Relaxed structures: P-3m1 SnS2(0001) on P21 Te2O5(001)

9 cells of SnS2(0001) on 4 of Te2O5(001), with [2-1-10] along [100]; the film is strained by −1.7% and −2.3% in the plane and +1.9% along its normal. The learned potential PET-MAD placed the film on the substrate, for up to three pairs of terminations. DFT then relaxed up to 6 Å on each side of the interface, with the rest of the substrate held and the rest of the film rigid, and the same atoms of each slab alone.

The interface (120 O, 72 S, 36 Sn and 48 Te atoms), relaxed in r2SCAN+rVV10:
276
Lattice="0 10.7413 0 -9.3615 -5.3706 0 0 0 60.48" pbc="T T F"
O -7.599 0.84 6.891
O -2.918 0.84 6.891
O -7.599 6.211 6.891
O -2.918 6.211 6.891
Te -9.09 -4.074 7.777
Te -9.09 1.297 7.777
Te -4.409 1.297 7.777
Te -4.409 6.667 7.777
O -8.411 -2.689 9.004
O -8.411 2.681 9.004
O -3.73 2.681 9.004
O -3.73 8.052 9.004
O -8.939 -0.074 9.159
O -4.258 -0.074 9.159
O -8.939 5.297 9.159
O -4.258 5.297 9.159
O -6.292 -1.463 10.013
O -6.363 1.237 9.976
O -1.682 1.237 9.976
O -6.292 3.908 10.013
O -1.611 3.908 10.013
O -6.363 6.608 9.976
O -1.682 6.608 9.976
O -1.611 9.278 10.013
Te -7.532 -2.748 10.689
Te -7.532 2.623 10.689
Te -2.852 2.623 10.689
Te -2.852 7.994 10.689
Te -5.209 -0.087 10.837
Te -0.529 -0.087 10.837
Te -5.209 5.283 10.837
Te -0.529 5.283 10.837
O -8.686 -4.075 11.533
O -8.628 -1.387 11.508
O -3.947 -1.387 11.508
O -8.686 1.296 11.533
O -4.005 1.296 11.533
O -8.628 3.983 11.508
O -3.947 3.983 11.508
O -4.005 6.667 11.533
O -6.567 -2.83 12.348
O -6.567 2.541 12.348
O -1.886 2.541 12.348
O -1.886 7.911 12.348
O -6.036 -0.131 12.53
O -1.356 -0.131 12.53
O -6.036 5.239 12.53
O -1.356 5.239 12.53
Te -7.012 1.25 13.709
Te -2.331 1.25 13.709
Te -7.012 6.62 13.709
Te -2.331 6.62 13.709
O -5.369 1.565 14.546
O -0.688 1.565 14.546
O -5.369 6.936 14.546
O -0.688 6.936 14.546
O -7.709 -2.4 14.643
O -7.709 2.97 14.643
O -3.029 2.97 14.643
O -3.029 8.341 14.643
Te -9.352 -2.085 15.479
Te -4.672 -2.085 15.479
Te -9.352 3.286 15.479
Te -4.672 3.286 15.479
O -8.377 -0.704 16.659
O -3.696 -0.704 16.659
O -8.377 4.667 16.659
O -3.696 4.667 16.659
O -8.923 -3.358 16.842
O -8.923 2.013 16.842
O -4.242 2.013 16.842
O -4.242 7.383 16.842
O -6.297 -2.075 17.643
O -6.297 3.296 17.643
O -1.616 3.296 17.643
O -1.616 8.667 17.643
O -6.311 0.617 17.681
O -1.63 0.617 17.681
O -6.311 5.987 17.681
O -1.63 5.987 17.681
Te -7.526 -0.71 18.311
Te -2.845 -0.71 18.311
Te -7.526 4.66 18.311
Te -2.845 4.66 18.311
Te -5.186 1.944 18.504
Te -0.505 1.944 18.504
Te -5.186 7.314 18.504
Te -0.505 7.314 18.504
O -8.651 -4.754 19.135
O -8.651 0.617 19.135
O -3.97 0.617 19.135
O -3.97 5.987 19.135
O -8.637 -2.063 19.173
O -3.957 -2.063 19.173
O -8.637 3.308 19.173
O -3.957 3.308 19.173
O -6.583 -0.779 19.974
O -1.902 -0.779 19.974
O -6.583 4.591 19.974
O -1.902 4.591 19.974
O -6.036 -3.433 20.157
O -6.036 1.937 20.157
O -1.356 1.937 20.157
O -1.356 7.308 20.157
Te -7.012 -2.052 21.337
Te -7.012 3.318 21.337
Te -2.331 3.318 21.337
Te -2.331 8.689 21.337
O -5.369 -1.737 22.173
O -5.369 3.634 22.173
O -0.688 3.634 22.173
O -0.688 9.004 22.173
O -7.709 -0.332 22.27
O -3.029 -0.332 22.27
O -7.709 5.039 22.27
O -3.029 5.039 22.27
Te -9.352 -0.016 23.106
Te -4.672 -0.016 23.106
Te -9.352 5.354 23.106
Te -4.672 5.354 23.106
O -8.393 -4.035 24.327
O -8.4 1.331 24.342
O -3.721 1.341 24.317
O -3.72 6.708 24.328
O -8.944 4.041 24.446
O -8.94 -1.322 24.453
O -4.255 -1.318 24.459
O -4.265 4.057 24.466
O -6.326 -2.734 25.347
O -1.663 -0.054 25.298
O -6.327 -0.05 25.316
O -6.338 2.64 25.345
O -1.662 2.647 25.324
O -6.335 5.321 25.319
O -1.652 5.324 25.305
O -1.669 8.012 25.325
Te -7.559 -4.057 26.002
Te -7.555 1.306 26.013
Te -2.884 1.311 25.988
Te -2.885 6.674 26.001
Te -5.185 -1.397 26.128
Te -5.196 3.975 26.141
Te -0.516 3.972 26.116
Te -0.525 9.331 26.104
O -8.691 -2.712 26.789
O -8.696 -0.043 26.83
O -3.998 -0.036 26.839
O -8.684 2.663 26.798
O -3.988 2.656 26.788
O -8.721 5.327 26.793
O -3.997 5.338 26.846
O -3.99 8.028 26.799
O -6.645 1.292 27.701
O -1.924 1.347 27.651
O -6.726 6.615 27.719
O -1.919 6.708 27.664
O -6.082 -1.454 27.786
O -6.024 3.927 27.82
O -1.41 3.959 27.795
O -1.402 9.339 27.798
Te -1.83 0.032 29.043
Te -7.033 5.158 28.997
Te -6.677 -0.097 29.065
Te -1.884 5.367 29.054
O -0.216 0.561 29.627
O -0.307 5.84 29.747
O -5.139 0.389 29.831
O -5.751 5.745 30.089
S -7.523 -3.2 32.483
S -4.372 -1.433 32.536
S -7.507 0.373 32.503
S -4.373 2.171 32.531
S -7.532 3.941 32.494
S -1.283 3.937 32.514
S -4.328 5.744 32.546
S -1.284 7.549 32.523
S -1.303 0.362 32.554
Sn -6.458 5.743 33.941
Sn -6.465 -1.429 33.99
Sn -3.358 0.369 34.041
Sn -6.46 2.165 33.99
Sn -0.224 2.162 34.005
Sn -3.348 3.95 34.047
Sn -0.232 5.742 33.976
Sn -0.234 9.315 34.027
Sn -3.346 7.529 34.055
S -8.546 -1.412 35.474
S -5.444 0.368 35.496
S -8.54 2.147 35.479
S -2.294 2.159 35.52
S -5.455 3.962 35.487
S -8.528 5.742 35.469
S -2.27 5.736 35.521
S -5.457 7.516 35.491
S -2.304 9.32 35.534
S -7.502 -3.212 38.574
S -4.382 -1.422 38.574
S -7.502 0.368 38.574
S -1.261 0.368 38.574
S -4.382 2.159 38.574
S -7.502 3.949 38.574
S -1.261 3.949 38.574
S -4.382 5.739 38.574
S -1.261 7.529 38.574
Sn -6.46 -1.422 40.065
Sn -3.34 0.368 40.065
Sn -6.46 2.158 40.065
Sn -0.219 2.158 40.065
Sn -3.34 3.949 40.065
Sn -6.46 5.739 40.065
Sn -0.219 5.739 40.065
Sn -3.34 7.529 40.065
Sn -0.219 9.319 40.065
S -8.539 -1.423 41.554
S -5.418 0.368 41.554
S -8.539 2.158 41.554
S -2.298 2.158 41.554
S -5.418 3.948 41.554
S -8.539 5.738 41.554
S -2.298 5.738 41.554
S -5.418 7.529 41.554
S -2.298 9.319 41.554
S -7.502 -3.212 44.617
S -4.382 -1.422 44.617
S -7.502 0.368 44.617
S -1.261 0.368 44.617
S -4.382 2.159 44.617
S -7.502 3.949 44.617
S -1.261 3.949 44.617
S -4.382 5.739 44.617
S -1.261 7.529 44.617
Sn -6.46 -1.422 46.108
Sn -3.34 0.368 46.108
Sn -6.46 2.158 46.108
Sn -0.219 2.158 46.108
Sn -3.34 3.949 46.108
Sn -6.46 5.739 46.108
Sn -0.219 5.739 46.108
Sn -3.34 7.529 46.108
Sn -0.219 9.319 46.108
S -8.539 -1.423 47.597
S -5.418 0.368 47.597
S -8.539 2.158 47.597
S -2.298 2.158 47.597
S -5.418 3.948 47.597
S -8.539 5.738 47.597
S -2.298 5.738 47.597
S -5.418 7.529 47.597
S -2.298 9.319 47.597
S -7.493 -3.212 50.633
S -4.372 -1.422 50.633
S -7.493 0.369 50.633
S -1.252 0.369 50.633
S -4.372 2.159 50.633
S -7.493 3.949 50.633
S -1.252 3.949 50.633
S -4.372 5.739 50.633
S -1.252 7.529 50.633
Sn -6.453 -1.421 52.122
Sn -3.332 0.369 52.122
Sn -6.453 2.159 52.122
Sn -0.212 2.159 52.122
Sn -3.332 3.949 52.122
Sn -6.453 5.739 52.122
Sn -0.212 5.74 52.122
Sn -3.332 7.53 52.122
Sn -0.212 9.32 52.122
S -8.531 -1.422 53.612
S -5.411 0.368 53.612
S -8.531 2.158 53.612
S -2.29 2.158 53.612
S -5.411 3.948 53.612
S -8.531 5.738 53.612
S -2.29 5.738 53.612
S -5.411 7.529 53.612
S -2.29 9.319 53.612

The strained slab of P-3m1 SnS2(0001) alone (72 S and 36 Sn atoms), relaxed in r2SCAN+rVV10:
108
Lattice="0 10.7413 0 -9.3615 -5.3706 0 0 0 34.56" pbc="T T F"
S -7.508 -3.213 6.755
S -4.386 -1.422 6.755
S -7.506 0.366 6.755
S -1.265 0.368 6.756
S -4.386 2.158 6.754
S -7.506 3.949 6.754
S -1.266 3.948 6.756
S -4.386 5.739 6.754
S -1.264 7.526 6.755
Sn -6.464 -1.423 8.245
Sn -3.344 0.369 8.245
Sn -6.464 2.158 8.244
Sn -0.223 2.159 8.245
Sn -3.344 3.949 8.245
Sn -6.465 5.739 8.244
Sn -0.223 5.739 8.245
Sn -3.343 7.529 8.244
Sn -0.224 9.32 8.245
S -8.544 -1.422 9.735
S -5.425 0.367 9.733
S -8.543 2.157 9.732
S -2.303 2.159 9.733
S -5.425 3.947 9.733
S -8.546 5.739 9.735
S -2.305 5.739 9.734
S -5.424 7.528 9.734
S -2.303 9.318 9.734
S -7.499 -3.214 12.768
S -4.378 -1.423 12.768
S -7.499 0.367 12.768
S -1.258 0.367 12.768
S -4.378 2.157 12.768
S -7.499 3.947 12.768
S -1.258 3.947 12.768
S -4.378 5.737 12.768
S -1.258 7.528 12.768
Sn -6.457 -1.424 14.259
Sn -3.336 0.367 14.259
Sn -6.457 2.157 14.259
Sn -0.215 2.157 14.259
Sn -3.336 3.947 14.259
Sn -6.457 5.737 14.259
Sn -0.215 5.737 14.259
Sn -3.336 7.527 14.259
Sn -0.215 9.318 14.259
S -8.535 -1.424 15.748
S -5.415 0.366 15.748
S -8.535 2.156 15.748
S -2.294 2.156 15.748
S -5.415 3.946 15.748
S -8.535 5.737 15.748
S -2.294 5.737 15.748
S -5.415 7.527 15.748
S -2.294 9.317 15.748
S -7.499 -3.214 18.811
S -4.378 -1.423 18.811
S -7.499 0.367 18.811
S -1.258 0.367 18.811
S -4.378 2.157 18.811
S -7.499 3.947 18.811
S -1.258 3.947 18.811
S -4.378 5.737 18.811
S -1.258 7.528 18.811
Sn -6.457 -1.424 20.302
Sn -3.336 0.367 20.302
Sn -6.457 2.157 20.302
Sn -0.215 2.157 20.302
Sn -3.336 3.947 20.302
Sn -6.457 5.737 20.302
Sn -0.215 5.737 20.302
Sn -3.336 7.527 20.302
Sn -0.215 9.318 20.302
S -8.535 -1.424 21.791
S -5.415 0.366 21.791
S -8.535 2.156 21.791
S -2.294 2.156 21.791
S -5.415 3.946 21.791
S -8.535 5.737 21.791
S -2.294 5.737 21.791
S -5.415 7.527 21.791
S -2.294 9.317 21.791
S -7.489 -3.213 24.828
S -4.369 -1.423 24.828
S -7.489 0.367 24.828
S -1.248 0.367 24.828
S -4.369 2.157 24.828
S -7.489 3.947 24.828
S -1.248 3.947 24.828
S -4.369 5.738 24.828
S -1.248 7.528 24.828
Sn -6.449 -1.423 26.317
Sn -3.329 0.367 26.317
Sn -6.449 2.157 26.317
Sn -0.208 2.158 26.317
Sn -3.329 3.948 26.317
Sn -6.449 5.738 26.317
Sn -0.208 5.738 26.317
Sn -3.329 7.528 26.317
Sn -0.208 9.318 26.317
S -8.528 -1.424 27.806
S -5.407 0.366 27.806
S -8.528 2.156 27.806
S -2.287 2.156 27.806
S -5.407 3.947 27.806
S -8.528 5.737 27.806
S -2.287 5.737 27.806
S -5.407 7.527 27.806
S -2.287 9.317 27.806
